Relaxed surfaces of NiRe3 (Pm-3m)

Miller indices refer to the conventional cell with roughly a = 3.8 Å. A slab's termination, or an adsorbate's site, needn't be the most stable one. Unless it was free, the lattice is the bulk crystal's, which may come from another functional.

A (111) slab (7 Ni and 21 Re atoms), relaxed in r2SCAN:
28
Lattice="5.3625 0 0 2.6813 4.6441 0 0 0 27.6555" pbc="T T F"
Re 1.303 0.752 7.315
Re 4.059 0.752 7.315
Re 2.681 3.139 7.315
Ni 5.363 3.096 7.316
Re 5.363 1.551 9.391
Re 4.025 3.869 9.391
Re 6.7 3.869 9.391
Ni 2.681 1.548 9.502
Ni 0 0 11.634
Re 2.681 0.008 11.651
Re 1.347 2.318 11.651
Re 4.015 2.318 11.651
Re 1.341 0.774 13.828
Re 4.022 0.774 13.828
Re 2.681 3.096 13.828
Ni 5.363 3.096 13.828
Ni 2.681 1.548 16.022
Re 5.363 1.54 16.004
Re 4.015 3.874 16.004
Re 6.71 3.874 16.004
Ni 0 0 18.153
Re 4.025 2.324 18.264
Re 6.7 2.324 18.264
Re 5.363 4.641 18.264
Re 1.378 0.796 20.34
Re 3.984 0.796 20.34
Re 2.681 3.053 20.34
Ni 5.363 3.096 20.34

A (221) slab (18 Ni and 54 Re atoms), relaxed in r2SCAN:
72
Lattice="5.3625 0 0 0 16.0876 0 0 0 25.8957" pbc="T T F"
Ni 2.681 15.111 7.399
Re 0 15.083 7.477
Re 1.344 4.802 8.002
Re 4.019 4.802 8.002
Re 1.359 12.951 7.993
Re 4.004 12.951 7.993
Ni 2.681 2.635 8.614
Re 0 2.75 8.565
Ni 0 10.749 8.594
Re 2.681 10.775 8.579
Re 1.34 0.432 9.124
Re 4.023 0.432 9.124
Re 1.331 8.524 9.204
Re 4.032 8.524 9.204
Re 0 6.298 9.62
Ni 2.681 6.253 9.804
Re 2.681 14.296 9.76
Ni 0 14.274 9.859
Re 1.343 4.025 10.378
Re 4.019 4.025 10.378
Re 1.346 12.041 10.408
Re 4.016 12.041 10.408
Re 0 9.795 11.003
Ni 0 1.788 11.081
Re 2.681 1.776 11.057
Ni 2.681 9.831 11.078
Re 1.345 7.584 11.628
Re 4.018 7.584 11.628
Re 1.34 15.658 11.679
Re 4.023 15.658 11.679
Ni 0 5.369 12.289
Re 2.681 5.383 12.347
Ni 2.681 13.418 12.33
Re 0 13.428 12.364
Re 1.341 3.128 12.948
Re 4.022 3.128 12.948
Re 1.341 11.172 12.948
Re 4.022 11.172 12.948
Re 0 0.873 13.549
Re 2.681 8.916 13.532
Ni 2.681 0.887 13.607
Ni 0 8.926 13.566
Re 1.342 6.686 14.216
Re 4.021 6.686 14.216
Re 1.336 14.76 14.267
Re 4.026 14.76 14.267
Re 0 4.48 14.839
Ni 2.681 4.468 14.814
Ni 0 12.513 14.817
Re 2.681 12.549 14.892
Re 1.338 2.231 15.518
Re 4.025 2.231 15.518
Re 1.335 10.303 15.488
Re 4.028 10.303 15.488
Ni 2.681 8.07 16.037
Ni 0 0.003 16.091
Re 0 8.048 16.135
Re 2.681 16.046 16.275
Re 1.35 13.82 16.691
Re 4.012 13.82 16.691
Re 1.341 5.825 16.772
Re 4.021 5.825 16.772
Re 2.681 3.507 17.33
Ni 0 3.622 17.282
Re 0 11.569 17.316
Ni 2.681 11.595 17.302
Re 1.338 1.454 17.894
Re 4.025 1.454 17.894
Re 1.322 9.393 17.903
Re 4.04 9.393 17.903
Re 2.681 7.261 18.419
Ni 0 7.233 18.497

A (110) slab (6 Ni and 18 Re atoms), relaxed in r2SCAN with the first 8 atoms held:
24
Lattice="3.7919 0 0 0 5.3625 0 0 0 29.267" pbc="T T F"
Re 1.896 1.341 12.623
Re 1.896 4.022 12.623
Re 0 0 13.963
Ni 0 2.681 13.963
Re 1.896 1.341 15.304
Re 1.896 4.022 15.304
Ni 0 0 16.644
Re 0 2.681 16.644
Re 1.896 1.359 7.391
Re 1.896 4.004 7.391
Re 0 0 8.444
Ni 0 2.681 8.632
Re 1.896 1.355 9.9
Re 1.896 4.008 9.9
Ni 0 0 11.268
Re 0 2.681 11.277
Re 1.896 1.334 18.008
Re 1.896 4.028 18.008
Re 0 0 19.305
Ni 0 2.681 19.285
Re 1.896 1.342 20.73
Re 1.896 4.021 20.73
Re 0 2.681 21.789
Ni 0 0 21.851
